Relaxed structures: TaNb2ReS8

In TaNb2ReS8, one S atom in 16 (site 3 of 4) was replaced by P, As or Se. All runs used one cell of 24 atoms, in which the atoms and the lattice relaxed.

TaNb2ReS8 (Imm2), relaxed in r2SCAN+D3(BJ) (our DFT code):
{"group": "Imm2", "cell": {"a": 3.268, "b": 24.179, "c": 5.66}, "sites": [["Nb", "4d", 0, 0.2502, 0], ["Re", "2a", 0, 0, 0.999], ["S", "4d", 0, 0.0641, 0.6748], ["S", "4d", 0, 0.1846, 0.3328], ["S", "4d", 0, 0.3147, 0.3341], ["S", "4d", 0, 0.4373, 0.661], ["Ta", "2b", 0, 0.5, 0.0002]]}

TaNb2ReS8 (Imm2), relaxed in rVV10 (our DFT code):
{"group": "Imm2", "cell": {"a": 3.314, "b": 24.285, "c": 5.738}, "sites": [["Nb", "4d", 0, 0.2502, 0.0001], ["Re", "2a", 0, 0, 0.0008], ["S", "4d", 0, 0.0648, 0.3255], ["S", "4d", 0, 0.184, 0.6674], ["S", "4d", 0, 0.3152, 0.666], ["S", "4d", 0, 0.4366, 0.3384], ["Ta", "2b", 0, 0.5, 0.9994]]}

TaNb2ReS8 (Imm2), relaxed in BEEF-vdW (VASP):
{"group": "Imm2", "cell": {"a": 3.289, "b": 26.057, "c": 5.693}, "sites": [["Nb", "4d", 0, 0.2501, 0.0001], ["Re", "2a", 0, 0, 0.9986], ["S", "4d", 0, 0.0602, 0.6746], ["S", "4d", 0, 0.189, 0.3332], ["S", "4d", 0, 0.3106, 0.3338], ["S", "4d", 0, 0.4413, 0.6611], ["Ta", "2b", 0, 0.5, 0.0001]]}

TaNb2ReS8 (Imm2), relaxed in HSE06+D3(BJ) (our DFT code):
{"group": "Imm2", "cell": {"a": 3.217, "b": 23.178, "c": 5.572}, "sites": [["Nb", "4d", 0, 0.2503, 0.9999], ["Re", "2a", 0, 0, 0.999], ["S", "4d", 0, 0.067, 0.6752], ["S", "4d", 0, 0.1818, 0.3325], ["S", "4d", 0, 0.3172, 0.3343], ["S", "4d", 0, 0.4347, 0.6608], ["Ta", "2b", 0, 0.5, 0.0003]]}

P substituting for S (site 3 of 4) in TaNb2ReS8 (Imm2), 1 in 16, relaxed in r2SCAN+D3(BJ) (our DFT code):
24
Lattice="3.2725 -0.0019 -5.6688 3.273 0.002 5.669 -1.6368 -11.9818 -2.8386" pbc="T T T"
Ta 3.273 -0.024 -5.665
S 1.638 -10.493 -4.761
S 3.273 -7.549 -3.787
S 3.274 -4.419 -3.777
Nb 1.638 -5.96 -2.796
Nb 4.907 -5.991 -2.835
Re 1.635 -0.024 -2.837
S 3.268 -1.537 -1.915
S -0.001 -10.456 -1.844
S 3.273 -10.454 -1.845
S 4.908 -4.396 -0.957
P 1.634 -4.342 -0.953
S 1.636 -7.564 -0.942
S 4.909 -7.53 -0.944
Nb 0.035 -5.945 -0.025
Nb 3.238 -5.947 -0.027
Ta 3.273 -0.02 0.004
S 1.635 -10.492 0.911
S 1.638 -1.572 0.986
S 4.909 -1.569 0.994
S 3.273 -7.546 1.882
S 3.271 -4.42 1.891
Re 1.638 -0.026 2.83
S 3.278 -1.538 3.755

P substituting for S (site 3 of 4) in TaNb2ReS8 (Imm2), 1 in 16, relaxed in rVV10 (our DFT code):
24
Lattice="3.3187 -0.0023 -5.7454 3.3189 0.0024 5.7455 -1.6595 -12.0566 -2.8777" pbc="T T T"
Ta 3.319 -0.017 -5.739
S 1.661 -10.536 -4.821
S 3.32 -7.619 -3.84
S 3.322 -4.44 -3.829
Re 1.659 -0.017 -2.874
Nb 1.66 -6.006 -2.847
S -0.001 -10.501 -1.871
S 3.319 -10.499 -1.872
S 3.313 -1.556 -1.936
S 1.659 -7.62 -0.957
S 4.978 -7.596 -0.961
P 1.659 -4.372 -0.97
S 4.978 -4.415 -0.974
Nb 0.027 -5.987 -0.022
Nb 3.291 -5.988 -0.023
Ta 3.319 -0.013 0.007
S 1.657 -10.535 0.926
S 1.66 -1.589 0.999
S 4.978 -1.585 1.006
S 3.318 -7.617 1.905
S 3.316 -4.439 1.916
Nb 1.659 -6.036 2.868
Re 1.66 -0.02 2.871
S 3.325 -1.556 3.81

P substituting for S (site 3 of 4) in TaNb2ReS8 (Imm2), 1 in 16, relaxed in BEEF-vdW (VASP):
24
Lattice="3.2914 -0.0079 -5.6996 3.2916 0.0071 5.6997 -1.6444 -12.9051 -2.8653" pbc="T T T"
Ta 3.29 -0.044 -5.691
S 1.647 -11.416 -4.792
S 3.297 -8.013 -3.813
S 3.3 -4.842 -3.808
Re 4.936 -0.045 -2.85
Nb 1.65 -6.407 -2.839
Re 1.645 -0.042 -2.85
S 0 -11.375 -1.863
S 3.293 -11.374 -1.864
S 3.288 -1.57 -1.919
S 1.647 -8.019 -0.959
S 4.94 -8.001 -0.965
P 1.645 -4.805 -0.966
S 4.938 -4.827 -0.978
Nb 0.022 -6.395 -0.027
Nb 3.274 -6.398 -0.03
Ta 3.291 -0.036 0.009
S 1.646 -11.409 0.908
S 1.645 -1.603 1.001
S 4.936 -1.602 1.005
S 3.29 -8.004 1.887
S 3.286 -4.839 1.891
Nb 1.645 -6.424 2.838
S 3.293 -1.563 3.78

P substituting for S (site 3 of 4) in TaNb2ReS8 (Imm2), 1 in 16, relaxed in HSE06+D3(BJ) (our DFT code) (doubtful: this method may have relaxed the cell to another structure than the given one):
24
Lattice="3.214 -0.0034 -5.5841 3.2235 0.0012 5.5896 -1.6077 -11.4645 -2.7996" pbc="T T T"
S 1.614 -9.983 -4.697
S 3.221 -7.286 -3.744
S 3.208 -4.161 -3.706
Nb 4.796 -5.736 -2.753
Re 1.607 -0.029 -2.797
Nb 1.643 -5.711 -2.748
S 3.21 -1.541 -1.886
S 0.004 -9.945 -1.819
S 3.225 -9.941 -1.817
S 1.599 -7.295 -0.914
S 4.838 -7.276 -0.927
P 1.573 -4.057 -0.899
S 4.816 -4.115 -0.94
Nb 3.2 -5.691 -0.062
Nb 0.043 -5.657 -0.039
Ta 0.002 -0.026 -0.001
Ta 3.222 -0.024 0.002
S 1.613 -9.984 0.893
S 1.614 -1.582 0.964
S 4.829 -1.574 0.983
S 3.23 -7.26 1.849
S 3.227 -4.206 1.868
Re 1.615 -0.037 2.788
S 3.232 -1.545 3.702

As substituting for S (site 3 of 4) in TaNb2ReS8 (Imm2), 1 in 16, relaxed in r2SCAN+D3(BJ) (our DFT code):
24
Lattice="3.2739 -0.0038 -5.6699 3.2742 0.0037 5.67 -1.6369 -12.0349 -2.8428" pbc="T T T"
Ta 3.273 -0.012 -5.666
S 1.637 -10.532 -4.762
S 3.268 -7.604 -3.792
S 3.273 -4.476 -3.784
Nb 1.639 -6.026 -2.803
Re 1.638 -0.014 -2.836
S 0 -10.494 -1.85
S 3.274 -1.524 -1.915
S 3.275 -10.497 -1.847
S 4.911 -4.46 -0.955
As 1.636 -4.218 -0.964
S 1.636 -7.601 -0.946
S 4.912 -7.577 -0.94
Nb 0.038 -6.011 -0.021
Nb 3.237 -6.013 -0.023
Ta 3.275 -0.008 0.004
S 1.638 -10.53 0.907
S 1.637 -1.555 0.992
S 4.911 -1.559 0.995
S 3.281 -7.598 1.878
S 3.275 -4.474 1.885
Nb 1.636 -6.034 2.825
Re 1.636 -0.005 2.833
S 3.274 -1.519 3.754

As substituting for S (site 3 of 4) in TaNb2ReS8 (Imm2), 1 in 16, relaxed in rVV10 (our DFT code):
24
Lattice="3.3185 -0.0041 -5.7433 3.3184 0.004 5.7433 -1.6591 -12.1484 -2.8801" pbc="T T T"
Ta 1.659 -12.149 -8.618
S 1.659 -10.608 -4.823
S 3.313 -7.699 -3.842
S 3.317 -4.524 -3.833
Ta 1.66 -12.145 -2.875
Nb 1.66 -6.106 -2.846
S 0 -10.57 -1.879
S 3.319 -10.574 -1.876
S 3.319 -1.538 -1.938
S 1.659 -7.689 -0.957
S 4.978 -7.672 -0.952
S 4.977 -4.502 -0.969
As 1.658 -4.235 -0.973
Re 0.001 -12.139 -0.011
Nb 0.03 -6.086 -0.021
Nb 3.289 -6.088 -0.022
S 1.66 -10.603 0.921
S 1.659 -1.568 1.003
S 4.978 -1.574 1.005
S 3.325 -7.694 1.901
S 3.32 -4.521 1.91
Nb 1.659 -6.101 2.864
Re 4.977 0.002 2.87
S 3.318 -1.534 3.806

As substituting for S (site 3 of 4) in TaNb2ReS8 (Imm2), 1 in 16, relaxed in BEEF-vdW (VASP):
24
Lattice="3.2862 -0.0062 -5.6903 3.2861 0.006 5.6902 -1.6428 -13.0416 -2.8572" pbc="T T T"
S 1.642 -11.515 -4.788
S 3.277 -8.127 -3.802
S 3.289 -4.969 -3.796
Nb 1.643 -6.553 -2.812
Nb 4.929 -6.535 -2.849
S 0 -11.473 -1.868
S 3.286 -11.477 -1.866
S 3.288 -1.536 -1.928
S 4.929 -4.957 -0.958
As 1.643 -4.65 -0.959
S 1.643 -8.139 -0.948
S 4.929 -8.113 -0.937
Nb 0.033 -6.544 -0.021
Nb 3.254 -6.544 -0.021
Ta 0 -0.003 -0.001
Ta 3.286 -0.003 -0.001
S 1.644 -11.509 0.902
S 1.643 -1.569 0.994
S 4.929 -1.573 0.994
S 3.296 -8.12 1.888
S 3.284 -4.963 1.894
Re 1.643 0.004 2.836
Re 4.929 -0.002 2.837
S 3.285 -1.53 3.763

As substituting for S (site 3 of 4) in TaNb2ReS8 (Imm2), 1 in 16, relaxed in HSE06+D3(BJ) (our DFT code) (doubtful: this method may have relaxed the cell to another structure than the given one):
24
Lattice="3.224 -0.01 -5.5728 3.2226 0.0091 5.572 -1.6097 -11.5324 -2.8063" pbc="T T T"
Ta 3.222 -0.022 -5.555
S 1.614 -10.04 -4.686
S 3.239 -4.217 -3.756
S 3.213 -7.358 -3.737
Re 1.61 -0.023 -2.774
Re 4.836 -0.019 -2.776
Nb 1.616 -5.756 -2.748
S 3.217 -1.533 -1.867
S 0.001 -9.992 -1.817
S 3.226 -9.994 -1.815
As 1.607 -3.94 -1.058
S 1.613 -7.345 -0.953
S 4.838 -7.297 -0.927
S 4.835 -4.229 -0.939
Nb 0.058 -5.761 -0.004
Nb 3.171 -5.766 -0.005
Ta 3.224 -0.012 0.017
S 1.612 -10.03 0.888
S 1.611 -1.559 0.989
S 4.834 -1.566 0.991
S 3.238 -7.348 1.836
S 3.21 -4.209 1.814
Nb 1.612 -5.782 2.729
S 3.228 -1.525 3.706

Se substituting for S (site 3 of 4) in TaNb2ReS8 (Imm2), 1 in 16, relaxed in r2SCAN+D3(BJ) (our DFT code):
24
Lattice="3.2783 -0.0019 -5.6776 3.2783 0.0019 5.6776 -1.6392 -12.1322 -2.8427" pbc="T T T"
Nb 3.216 -6.095 -5.643
S 1.637 -10.605 -4.766
S 3.291 -7.691 -3.782
S 3.29 -4.526 -3.777
Nb 1.639 -6.1 -2.915
Ta 1.639 -12.118 -2.841
Ta 4.917 -12.116 -2.842
S 0.001 -10.567 -1.852
S 3.283 -1.496 -1.926
S 3.277 -10.57 -1.849
S 4.917 -7.674 -0.96
S 4.917 -4.511 -0.966
Se 1.639 -4.396 -0.951
S 1.639 -7.582 -0.945
Re 0 -12.108 -0.009
Re 3.278 -12.117 -0.009
Nb 3.341 -6.093 0.035
S 1.641 -10.601 0.91
S 1.639 -1.529 0.999
S 4.918 -1.535 0.994
S 3.265 -7.689 1.895
S 3.266 -4.524 1.901
Nb 1.639 -6.109 2.836
S 3.274 -1.492 3.752

Se substituting for S (site 3 of 4) in TaNb2ReS8 (Imm2), 1 in 16, relaxed in rVV10 (our DFT code):
24
Lattice="3.3233 -0.0015 -5.7537 3.3233 0.0016 5.7537 -1.6618 -12.195 -2.8801" pbc="T T T"
Nb 3.271 -6.127 -5.725
S 1.659 -10.643 -4.826
S 3.334 -7.745 -3.835
S 3.332 -4.539 -3.829
Ta 1.662 -12.181 -2.877
Ta 4.985 -12.179 -2.877
Nb 1.662 -6.134 -2.941
S 0.001 -10.606 -1.878
S 3.322 -10.61 -1.875
S 3.328 -1.52 -1.949
S 4.985 -7.725 -0.97
S 1.662 -7.64 -0.957
S 4.985 -4.522 -0.975
Se 1.662 -4.385 -0.964
Re 0 -12.171 -0.009
Re 3.323 -12.181 -0.008
Nb 3.375 -6.125 0.029
S 1.664 -10.639 0.926
S 1.661 -1.553 1.01
S 4.986 -1.56 1.005
S 3.313 -7.742 1.919
S 3.315 -4.537 1.925
Nb 1.662 -6.14 2.874
S 3.318 -1.518 3.805

Se substituting for S (site 3 of 4) in TaNb2ReS8 (Imm2), 1 in 16, relaxed in BEEF-vdW (VASP):
24
Lattice="3.2977 -0.0028 -5.7096 3.2977 0.0027 5.7096 -1.6488 -13.0815 -2.8603" pbc="T T T"
Nb 3.25 -6.582 -5.686
S 1.649 -11.532 -4.794
S 3.305 -8.182 -3.806
S 3.305 -4.999 -3.805
Ta 1.65 -13.057 -2.857
Ta 4.947 -13.057 -2.857
Nb 1.648 -6.584 -2.915
S 0.002 -11.491 -1.862
S 3.298 -11.493 -1.861
S 3.301 -1.501 -1.934
S 4.946 -8.172 -0.964
S 1.648 -8.091 -0.954
S 4.946 -4.991 -0.968
Se 1.648 -4.841 -0.958
Re 0.004 -13.052 -0.01
Re 3.296 -13.056 -0.01
Nb 3.344 -6.58 0.023
S 1.651 -11.525 0.918
S 1.65 -1.538 1.003
S 4.947 -1.542 1.001
S 3.288 -8.179 1.903
S 3.289 -4.996 1.905
Nb 1.648 -6.591 2.85
S 3.296 -1.501 3.779

Se substituting for S (site 3 of 4) in TaNb2ReS8 (Imm2), 1 in 16, relaxed in HSE06+D3(BJ) (our DFT code):
24
Lattice="3.2277 -0.0018 -5.5912 3.2278 0.0017 5.5913 -1.6137 -11.626 -2.7993" pbc="T T T"
Nb 3.16 -5.836 -5.553
S 1.612 -10.106 -4.696
S 3.244 -7.434 -3.724
S 3.244 -4.275 -3.715
Nb 1.614 -5.843 -2.879
Ta 1.614 -11.616 -2.798
Ta 4.841 -11.613 -2.799
S 3.233 -1.496 -1.9
S 0.002 -10.062 -1.823
S 3.226 -10.067 -1.819
S 4.842 -4.254 -0.957
S 4.842 -7.411 -0.949
S 1.614 -7.313 -0.929
Se 1.614 -4.155 -0.937
Re 0.003 -11.605 -0.009
Re 3.225 -11.615 -0.008
Nb 3.296 -5.835 0.038
S 1.616 -10.098 0.896
S 1.613 -1.534 0.986
S 4.842 -1.54 0.981
S 3.212 -7.431 1.867
S 3.212 -4.272 1.876
Nb 1.614 -5.856 2.795
S 3.222 -1.495 3.694
